Relaxed structures from a DFT study of the reaction Si2Cl6 → SiCl3* + SiCl3* (dissociative adsorption; SiCl3 = trichlorosilyl) on bare TiN(100)

They can include metastable forms and reference structures, such as a clean host or a free molecule. Learned potentials proposed many of the starting structures, and made any amorphous part.

A slab (Cl6N52Si2Ti52), relaxed in r2SCAN+rVV10 with the first 52 atoms held:
112
Lattice="10.77 0 0 0 10.77 0 0 0 25" pbc="T T F"
N 0 0 6
Ti 2.071 0.414 6
N 4.142 0.828 6
Ti 6.213 1.243 6
N 8.285 1.657 6
Ti 10.356 2.071 6
N 1.657 2.485 6
Ti 3.728 2.9 6
N 5.799 3.314 6
Ti 7.87 3.728 6
N 9.941 4.142 6
Ti 1.243 4.557 6
N 3.314 4.971 6
Ti 5.385 5.385 6
N 7.456 5.799 6
Ti 9.527 6.213 6
N 0.828 6.628 6
Ti 2.9 7.042 6
N 4.971 7.456 6
Ti 7.042 7.87 6
N 9.113 8.285 6
Ti 0.414 8.699 6
N 2.485 9.113 6
Ti 4.557 9.527 6
N 6.628 9.941 6
Ti 8.699 10.356 6
Ti 0 0 8.112
N 2.071 0.414 8.112
Ti 4.142 0.828 8.112
N 6.213 1.243 8.112
Ti 8.285 1.657 8.112
N 10.356 2.071 8.112
Ti 1.657 2.485 8.112
N 3.728 2.9 8.112
Ti 5.799 3.314 8.112
N 7.87 3.728 8.112
Ti 9.941 4.142 8.112
N 1.243 4.557 8.112
Ti 3.314 4.971 8.112
N 5.385 5.385 8.112
Ti 7.456 5.799 8.112
N 9.527 6.213 8.112
Ti 0.828 6.628 8.112
N 2.9 7.042 8.112
Ti 4.971 7.456 8.112
N 7.042 7.87 8.112
Ti 9.113 8.285 8.112
N 0.414 8.699 8.112
Ti 2.485 9.113 8.112
N 4.557 9.527 8.112
Ti 6.628 9.941 8.112
N 8.699 10.356 8.112
N 0.002 0.001 10.236
Ti 2.083 0.423 10.224
N 4.145 0.831 10.25
Ti 6.208 1.268 10.235
N 8.279 1.66 10.248
Ti 10.337 2.063 10.223
N 1.659 2.486 10.24
Ti 3.75 2.918 10.236
N 5.795 3.322 10.244
Ti 7.839 3.73 10.235
N 9.94 4.139 10.239
Ti 1.27 4.557 10.217
Ti 9.501 6.205 10.215
N 0.83 6.628 10.236
Ti 2.934 7.03 10.225
Ti 7.024 7.844 10.228
N 9.109 8.286 10.237
Ti 0.419 8.705 10.217
N 2.488 9.112 10.24
Ti 4.559 9.516 10.231
N 6.627 9.941 10.24
Ti 8.695 10.366 10.22
N 3.321 4.974 10.261
Ti 5.383 5.39 10.301
N 7.449 5.795 10.261
N 4.975 7.452 10.27
Ti 0.002 0 12.234
Ti 1.654 2.47 12.234
Ti 9.955 4.129 12.228
Ti 0.809 6.639 12.223
Ti 9.118 8.301 12.227
Ti 2.468 9.114 12.235
Ti 6.639 9.962 12.233
Ti 4.127 0.797 12.32
N 6.218 1.228 12.31
Ti 8.309 1.645 12.321
N 3.713 2.889 12.317
Ti 5.807 3.24 12.312
N 7.886 3.722 12.316
N 1.207 4.549 12.317
N 9.563 6.222 12.317
N 2.878 7.053 12.324
N 7.059 7.889 12.325
N 4.552 9.541 12.341
N 2.061 0.412 12.375
N 10.362 2.068 12.374
Ti 3.217 4.963 12.369
Ti 7.551 5.815 12.37
Ti 4.964 7.547 12.372
N 0.413 8.702 12.375
N 8.707 10.346 12.356
N 5.385 5.385 12.712
Si 5.399 5.312 14.552
Cl 2.979 4.856 14.786
Cl 7.809 5.819 14.786
Cl 4.943 7.61 14.845
Cl 4.478 0.895 14.909
Cl 7.95 1.6 14.908
Si 5.936 2.595 14.929
Cl 5.873 2.921 16.967

A slab (Cl6N52Si2Ti52), relaxed in r2SCAN+rVV10 with the first 52 atoms held:
112
Lattice="10.77 0 0 0 10.77 0 0 0 25" pbc="T T F"
N 0 0 6
Ti 2.071 0.414 6
N 4.142 0.828 6
Ti 6.214 1.243 6
N 8.285 1.657 6
Ti 10.356 2.071 6
N 1.657 2.485 6
Ti 3.728 2.9 6
N 5.799 3.314 6
Ti 7.87 3.728 6
N 9.942 4.142 6
Ti 1.243 4.557 6
N 3.314 4.971 6
Ti 5.385 5.385 6
N 7.456 5.799 6
Ti 9.527 6.214 6
N 0.828 6.628 6
Ti 2.9 7.042 6
N 4.971 7.456 6
Ti 7.042 7.87 6
N 9.113 8.285 6
Ti 0.414 8.699 6
N 2.485 9.113 6
Ti 4.557 9.527 6
N 6.628 9.942 6
Ti 8.699 10.356 6
Ti 0 0 8.112
N 2.071 0.414 8.112
Ti 4.142 0.828 8.112
N 6.214 1.243 8.112
Ti 8.285 1.657 8.112
N 10.356 2.071 8.112
Ti 1.657 2.485 8.112
N 3.728 2.9 8.112
Ti 5.799 3.314 8.112
N 7.87 3.728 8.112
Ti 9.942 4.142 8.112
N 1.243 4.557 8.112
Ti 3.314 4.971 8.112
N 5.385 5.385 8.112
Ti 7.456 5.799 8.112
N 9.527 6.214 8.112
Ti 0.828 6.628 8.112
N 2.9 7.042 8.112
Ti 4.971 7.456 8.112
N 7.042 7.87 8.112
Ti 9.113 8.285 8.112
N 0.414 8.699 8.112
Ti 2.485 9.113 8.112
N 4.557 9.527 8.112
Ti 6.628 9.942 8.112
N 8.699 10.356 8.112
N 0 0 10.238
Ti 2.072 0.417 10.223
N 4.143 0.829 10.24
Ti 6.211 1.252 10.229
N 8.283 1.659 10.24
Ti 10.353 2.072 10.222
N 1.658 2.487 10.239
Ti 3.735 2.912 10.233
N 5.798 3.318 10.241
Ti 7.857 3.736 10.236
N 9.94 4.143 10.242
Ti 1.252 4.559 10.229
N 3.317 4.972 10.241
N 7.453 5.798 10.241
Ti 9.519 6.211 10.229
N 0.83 6.628 10.242
Ti 2.912 7.034 10.236
N 4.972 7.453 10.241
Ti 7.035 7.858 10.233
N 9.112 8.283 10.239
Ti 0.418 8.698 10.222
N 2.487 9.111 10.24
Ti 4.559 9.519 10.228
N 6.627 9.941 10.24
Ti 8.698 10.353 10.223
Ti 5.385 5.385 10.268
Ti 0 -0.001 12.233
Ti 4.139 0.824 12.231
Ti 8.29 1.656 12.233
Ti 1.654 2.479 12.231
Ti 9.945 4.139 12.233
Ti 0.825 6.633 12.233
Ti 9.116 8.29 12.231
Ti 2.48 9.115 12.233
Ti 6.632 9.946 12.231
Ti 5.799 3.307 12.266
Ti 3.307 4.969 12.266
Ti 7.463 5.801 12.266
Ti 4.971 7.463 12.266
N 2.069 0.413 12.39
N 6.216 1.233 12.381
N 10.357 2.069 12.389
N 3.721 2.889 12.37
N 7.879 3.722 12.385
N 1.233 4.554 12.382
N 5.385 5.385 12.428
N 9.537 6.216 12.382
N 2.891 7.048 12.385
N 7.05 7.882 12.37
N 0.413 8.701 12.39
N 4.554 9.537 12.381
N 8.701 10.357 12.39
Cl 5.734 2.889 15.105
Cl 2.945 4.75 15.105
Cl 7.825 6.021 15.106
Cl 5.036 7.882 15.104
Si 4.738 4.416 16.046
Si 6.032 6.356 16.046
Cl 4.347 3.83 17.954
Cl 6.423 6.942 17.954

A slab (Cl6N52Si2Ti52), relaxed in r2SCAN+rVV10 with the first 52 atoms held:
112
Lattice="10.77 0 0 0 10.77 0 0 0 25" pbc="T T F"
N 0 0 6
Ti 2.071 0.414 6
N 4.142 0.828 6
Ti 6.213 1.243 6
N 8.285 1.657 6
Ti 10.356 2.071 6
N 1.657 2.485 6
Ti 3.728 2.9 6
N 5.799 3.314 6
Ti 7.87 3.728 6
N 9.941 4.142 6
Ti 1.243 4.557 6
N 3.314 4.971 6
Ti 5.385 5.385 6
N 7.456 5.799 6
Ti 9.527 6.213 6
N 0.828 6.628 6
Ti 2.9 7.042 6
N 4.971 7.456 6
Ti 7.042 7.87 6
N 9.113 8.285 6
Ti 0.414 8.699 6
N 2.485 9.113 6
Ti 4.557 9.527 6
N 6.628 9.941 6
Ti 8.699 10.356 6
Ti 0 0 8.112
N 2.071 0.414 8.112
Ti 4.142 0.828 8.112
N 6.213 1.243 8.112
Ti 8.285 1.657 8.112
N 10.356 2.071 8.112
Ti 1.657 2.485 8.112
N 3.728 2.9 8.112
Ti 5.799 3.314 8.112
N 7.87 3.728 8.112
Ti 9.941 4.142 8.112
N 1.243 4.557 8.112
Ti 3.314 4.971 8.112
N 5.385 5.385 8.112
Ti 7.456 5.799 8.112
N 9.527 6.213 8.112
Ti 0.828 6.628 8.112
N 2.9 7.042 8.112
Ti 4.971 7.456 8.112
N 7.042 7.87 8.112
Ti 9.113 8.285 8.112
N 0.414 8.699 8.112
Ti 2.485 9.113 8.112
N 4.557 9.527 8.112
Ti 6.628 9.941 8.112
N 8.699 10.356 8.112
N 0.003 0.001 10.245
Ti 2.08 0.433 10.239
N 4.139 0.832 10.247
Ti 6.195 1.246 10.226
N 8.285 1.663 10.244
Ti 10.372 2.094 10.232
N 1.654 2.489 10.241
Ti 3.701 2.898 10.24
N 5.798 3.316 10.243
Ti 7.887 3.747 10.236
N 9.946 4.142 10.239
Ti 5.385 5.382 10.235
N 7.458 5.799 10.247
Ti 9.537 6.192 10.238
Ti 2.889 7.021 10.243
N 4.966 7.455 10.245
Ti 7.045 7.855 10.227
N 9.116 8.282 10.24
Ti 0.421 8.684 10.229
N 2.486 9.112 10.246
Ti 4.552 9.537 10.23
N 6.628 9.94 10.239
Ti 8.699 10.36 10.217
Ti 1.238 4.55 10.266
N 3.312 4.967 10.26
N 0.829 6.621 10.26
Ti 8.285 1.652 12.236
Ti 5.811 3.318 12.237
Ti 4.966 7.46 12.24
Ti 9.113 8.295 12.233
Ti 2.485 9.114 12.242
Ti 6.633 9.941 12.232
Ti 10.764 10.767 12.238
Ti 4.16 0.821 12.311
Ti 1.638 2.472 12.342
N 3.745 2.899 12.3
Ti 9.934 4.122 12.341
Ti 3.322 4.975 12.326
Ti 7.443 5.813 12.31
N 9.52 6.231 12.3
Ti 0.832 6.636 12.326
N 2.066 0.396 12.358
N 6.228 1.244 12.354
N 10.346 2.055 12.381
N 7.859 3.716 12.356
N 1.245 4.559 12.359
N 5.391 5.389 12.359
N 2.904 7.049 12.393
N 7.039 7.887 12.355
N 0.41 8.711 12.364
N 4.561 9.523 12.376
N 8.697 10.355 12.379
Si 2.488 2.583 14.847
Si 9.704 4.941 14.846
Cl 4.179 1.169 14.911
Cl 7.749 5.956 14.91
Cl 3.494 4.523 14.985
Cl 0.345 6.614 14.987
Cl 1.843 2.324 16.793
Cl 9.714 4.244 16.792

A slab (Cl6N52Si2Ti52), relaxed in r2SCAN+rVV10 with the first 52 atoms held:
112
Lattice="10.77 0 0 0 10.77 0 0 0 25" pbc="T T F"
N 0 0 6
Ti 2.071 0.414 6
N 4.142 0.828 6
Ti 6.214 1.243 6
N 8.285 1.657 6
Ti 10.356 2.071 6
N 1.657 2.485 6
Ti 3.728 2.9 6
N 5.799 3.314 6
Ti 7.87 3.728 6
N 9.942 4.142 6
Ti 1.243 4.557 6
N 3.314 4.971 6
Ti 5.385 5.385 6
N 7.456 5.799 6
Ti 9.527 6.214 6
N 0.828 6.628 6
Ti 2.9 7.042 6
N 4.971 7.456 6
Ti 7.042 7.87 6
N 9.113 8.285 6
Ti 0.414 8.699 6
N 2.485 9.113 6
Ti 4.557 9.527 6
N 6.628 9.942 6
Ti 8.699 10.356 6
Ti 0 0 8.112
N 2.071 0.414 8.112
Ti 4.142 0.828 8.112
N 6.214 1.243 8.112
Ti 8.285 1.657 8.112
N 10.356 2.071 8.112
Ti 1.657 2.485 8.112
N 3.728 2.9 8.112
Ti 5.799 3.314 8.112
N 7.87 3.728 8.112
Ti 9.942 4.142 8.112
N 1.243 4.557 8.112
Ti 3.314 4.971 8.112
N 5.385 5.385 8.112
Ti 7.456 5.799 8.112
N 9.527 6.214 8.112
Ti 0.828 6.628 8.112
N 2.9 7.042 8.112
Ti 4.971 7.456 8.112
N 7.042 7.87 8.112
Ti 9.113 8.285 8.112
N 0.414 8.699 8.112
Ti 2.485 9.113 8.112
N 4.557 9.527 8.112
Ti 6.628 9.942 8.112
N 8.699 10.356 8.112
N 0.001 0.001 10.226
Ti 2.055 0.403 10.24
N 4.139 0.828 10.248
Ti 6.213 1.257 10.226
N 8.284 1.657 10.249
Ti 10.356 2.055 10.226
N 1.66 2.486 10.248
Ti 3.743 2.911 10.24
N 5.799 3.312 10.226
Ti 7.848 3.741 10.238
N 9.94 4.143 10.245
Ti 1.258 4.559 10.226
Ti 5.389 5.365 10.241
Ti 9.514 6.227 10.239
N 0.826 6.629 10.245
Ti 2.899 7.042 10.238
N 4.973 7.454 10.245
Ti 7.055 7.857 10.24
Ti 0.412 8.718 10.24
Ti 4.544 9.526 10.226
N 6.63 9.94 10.244
Ti 8.722 10.344 10.237
N 3.316 4.973 10.252
N 7.455 5.799 10.255
N 9.115 8.285 10.255
N 2.484 9.112 10.252
Ti 4.138 0.816 12.244
Ti 8.285 1.658 12.246
Ti 1.661 2.496 12.244
Ti 9.943 4.141 12.236
Ti 0.825 6.617 12.24
Ti 4.975 7.468 12.24
Ti 6.628 9.944 12.236
Ti 10.768 0.03 12.32
Ti 5.8 3.282 12.321
Ti 3.306 4.984 12.315
N 5.381 5.399 12.301
Ti 7.461 5.804 12.319
Ti 9.108 8.279 12.319
N 0.418 8.685 12.302
Ti 2.492 9.1 12.314
N 2.082 0.428 12.357
N 6.217 1.23 12.376
N 10.353 2.084 12.376
N 3.718 2.886 12.357
N 7.885 3.72 12.357
N 1.239 4.555 12.381
N 9.534 6.205 12.372
N 2.9 7.042 12.354
N 7.036 7.879 12.371
N 4.56 9.529 12.381
N 8.685 10.363 12.356
Si 5.639 4.053 14.805
Si 0.156 10.031 14.803
Cl 3.705 5.069 14.975
Cl 7.052 5.714 14.985
Cl 9.515 8.369 14.983
Cl 2.09 9.016 14.977
Cl 10.763 0.135 16.672
Cl 5.794 3.182 16.676
